Relaxed surfaces of LaPdCuSi2 (I-4m2)

Miller indices refer to the conventional cell with roughly a = 4.2 Å, c = 9.9 Å. A slab's termination, or an adsorbate's site, needn't be the most stable one. Unless it was free, the lattice is the bulk crystal's, which may come from another functional.

A (103) slab (6 Cu, 6 La, 6 Pd and 12 Si atoms), relaxed in r2SCAN with the first 10 atoms held:
30
Lattice="4.2253 0 0 -2.1126 8.0519 0 0 0 29.9733" pbc="T T F"
Pd 0 2.932 13.032
Si 0 0.487 13.337
La 0 6.126 13.684
Si 2.113 3.714 14.03
Cu 2.113 1.269 14.335
Pd 2.113 7.658 15.638
Si 2.113 5.213 15.943
La 0 2.8 16.29
Si 2.113 0.388 16.636
Cu 0 5.995 16.941
Pd 2.113 1.415 8.102
Si 0 7.099 8.321
La 2.113 4.792 8.468
Si 0 2.373 8.715
Cu 2.113 7.977 9.02
Pd 0 6.159 10.539
Si 0 3.751 10.688
La 2.113 1.387 11.087
Si 2.113 7.026 11.394
Cu 2.113 4.551 11.713
Pd 2.113 4.371 18.261
Si 2.113 1.901 18.601
La 2.113 7.543 18.854
Si 0 5.165 19.27
Cu 0 2.778 19.392
Pd 2.113 0.915 20.956
Si 0 6.505 21.288
La 2.113 4.151 21.467
Si 0 1.817 21.594
Cu 2.113 7.471 21.756

A (112) slab (6 Cu, 6 La, 6 Pd and 12 Si atoms), relaxed in r2SCAN:
30
Lattice="5.7957 0 0 0 5.9754 0 0 0 29.6934" pbc="T T F"
Si 3.181 0.045 7.883
La 4.237 3.002 8.396
Pd 1.326 4.626 8.61
Cu 1.383 1.335 8.708
Si 5.18 0.003 9.091
Si 1.652 2.997 10.346
Pd 5.596 1.493 10.992
Cu 5.59 4.47 11.003
La 2.719 5.963 11.091
Si 3.743 2.987 11.585
Si 0.113 5.969 12.934
Cu 4.062 1.506 13.578
La 1.172 2.977 13.555
Pd 4.059 4.463 13.574
Si 2.194 5.971 14.193
Si 4.412 2.983 15.501
Pd 2.547 1.475 16.119
Cu 2.543 4.494 16.115
La 5.434 5.964 16.138
Si 0.697 2.982 16.76
Si 2.862 5.975 18.108
La 3.887 2.975 18.602
Cu 1.015 1.482 18.69
Pd 1.009 4.48 18.702
Si 4.953 0.009 19.347
Si 1.426 2.99 20.603
Cu 5.223 4.323 20.986
Pd 5.279 1.638 21.083
La 2.368 0.014 21.297
Si 3.424 3.033 21.81

A (101) slab (8 Cu, 8 La, 8 Pd and 16 Si atoms), relaxed in r2SCAN with the first 18 atoms held:
40
Lattice="5.7957 0 0 -2.7153 7.8691 0 0 0 31.1924" pbc="T T F"
Pd 1.358 1.737 12.68
Pd 2.898 5.672 12.68
Si 3.214 3.279 13.176
Si -1.041 7.214 13.176
Si -0.499 2.464 14.128
Si 1.041 6.399 14.128
Cu 5.613 0.071 14.624
Cu 1.358 4.006 14.624
La 2.715 1.206 15.596
La -1.54 5.14 15.596
Pd -0.183 2.34 16.568
Pd 1.358 6.275 16.568
Si 1.674 3.882 17.065
Si -2.581 7.817 17.065
Si 3.756 3.067 18.016
Si -0.499 7.002 18.016
Cu 4.073 0.674 18.512
Cu -0.183 4.609 18.512
La -2.549 7.81 8.032
Pd 2.929 1.121 9.024
Pd -1.328 5.045 9.079
Si 0.501 6.617 9.136
Si 4.805 2.64 9.212
Si 2.507 5.825 10.239
Si 1.012 1.877 10.254
Cu 2.895 3.414 10.656
Cu -1.386 7.337 10.752
La 4.248 0.599 11.734
La 0.004 4.542 11.695
La 2.712 5.753 19.424
La 1.152 1.81 19.458
Pd 4.068 2.909 20.529
Pd -0.146 6.889 20.462
Si 0.154 4.446 20.914
Si 4.488 0.533 20.958
Si 2.179 3.693 21.965
Cu 2.481 1.305 22.052
Cu -1.786 5.218 22.052
Si -2.018 7.577 22.065
La 1.144 6.331 23.141

A (104) slab (10 Cu, 10 La, 10 Pd and 20 Si atoms), relaxed in r2SCAN with the first 15 atoms held:
50
Lattice="4.2253 0 0 0 19.6036 0 0 0 26.3896" pbc="T T F"
Cu 0 8.112 12.124
Si 0 10.576 12.147
La 2.113 13.013 12.124
Si 0 15.45 12.102
Pd 0 17.914 12.124
La 0 1.39 13.195
Si 2.113 3.827 13.172
Pd 2.113 6.29 13.195
Cu 2.113 16.092 13.195
Si 2.113 18.556 13.218
Si 0 11.807 14.242
Cu 0 4.469 14.265
Si 0 6.933 14.288
La 2.113 9.37 14.265
Pd 0 14.271 14.265
Pd 0 5.455 8.074
Si 0 3.152 8.175
Si 2.113 6.336 8.827
Cu 2.113 3.881 8.942
La 0 8.76 8.884
Si 2.113 11.047 9.019
Pd 2.113 13.416 9.183
Cu 0 11.807 9.923
La 2.113 16.719 9.931
Pd 0 1.815 10.033
Si 0 14.291 9.952
Si 0 19.025 9.991
Cu 2.113 0.143 11.011
Si 2.113 2.591 11.033
Si 2.113 7.45 10.981
La 0 5.078 11.112
Pd 2.113 9.865 11.126
Cu 2.113 12.536 15.194
Pd 2.113 2.671 15.342
La 0 17.363 15.308
Si 2.113 0.168 15.355
Si 2.113 14.933 15.376
Cu 0 0.934 16.238
La 2.113 5.717 16.382
Si 0 3.336 16.469
Si 0 8.045 16.473
Pd 0 10.527 16.518
Cu 2.113 8.94 17.109
Si 2.113 11.344 17.279
La 0 13.661 17.443
Si 2.113 16.016 17.552
Pd 2.113 18.502 17.582
Cu 0 16.931 18.165
La 2.113 1.94 18.362
Si 0 19.349 18.354
